Relaxed surfaces of HgV2O6 (C2/m)

Miller indices refer to the conventional cell with roughly a = 9.6 Å, b = 3.6 Å, c = 6.7 Å, beta = 107.2°. A slab's termination, or an adsorbate's site, needn't be the most stable one. Unless it was free, the lattice is the bulk crystal's, which may come from another functional.

A (201) slab (6 Hg, 36 O and 12 V atoms), relaxed in r2SCAN+rVV10 with the first 18 atoms held:
54
Lattice="3.5943 0 0 -1.7971 9.3094 0 0 0 33.8699" pbc="T T F"
O 1.797 0.551 13.749
O 1.797 5.362 14.449
O 0 7.357 15.143
V 1.797 0.082 15.307
Hg 1.797 3.466 15.318
V 1.797 6.85 15.328
O 1.797 8.883 15.493
O 1.797 1.569 16.186
O 1.797 6.38 16.886
O 0 4.017 16.984
O 0 8.828 17.684
O 0 1.514 18.377
V 0 3.547 18.542
V 1.797 1.006 18.563
Hg 0 6.931 18.552
O 1.797 3.04 18.727
O 0 5.035 19.421
O 1.797 0.537 20.12
O 0 2.836 7.082
O 0 7.692 8.031
O 0 0.343 8.597
V 0 2.401 8.588
Hg 0 5.816 8.775
O 1.797 1.862 8.853
V 0 9.171 8.913
O 0 3.936 9.481
O 1.797 6.423 10.492
O 0 8.761 10.479
O 0 1.915 11.203
O 1.797 3.902 11.862
V 1.797 5.937 12.039
Hg 0 0.027 12.112
V 0 3.387 12.081
O 0 5.421 12.217
O 1.797 7.412 12.94
O 0 2.93 13.643
O 1.797 7.467 20.227
O 0 2.985 20.93
O 1.797 4.976 21.653
Hg 0 1.061 21.758
V 0 4.46 21.831
V 1.797 7.01 21.789
O 0 6.495 22.007
O 1.797 8.482 22.667
O 1.797 1.636 23.391
O 0 3.974 23.378
O 1.797 6.461 24.389
V 1.797 1.226 24.957
O 0 8.535 25.017
Hg 1.797 4.581 25.095
O 0 0.744 25.273
V 1.797 7.996 25.282
O 1.797 2.705 25.839
O 1.797 7.561 26.788
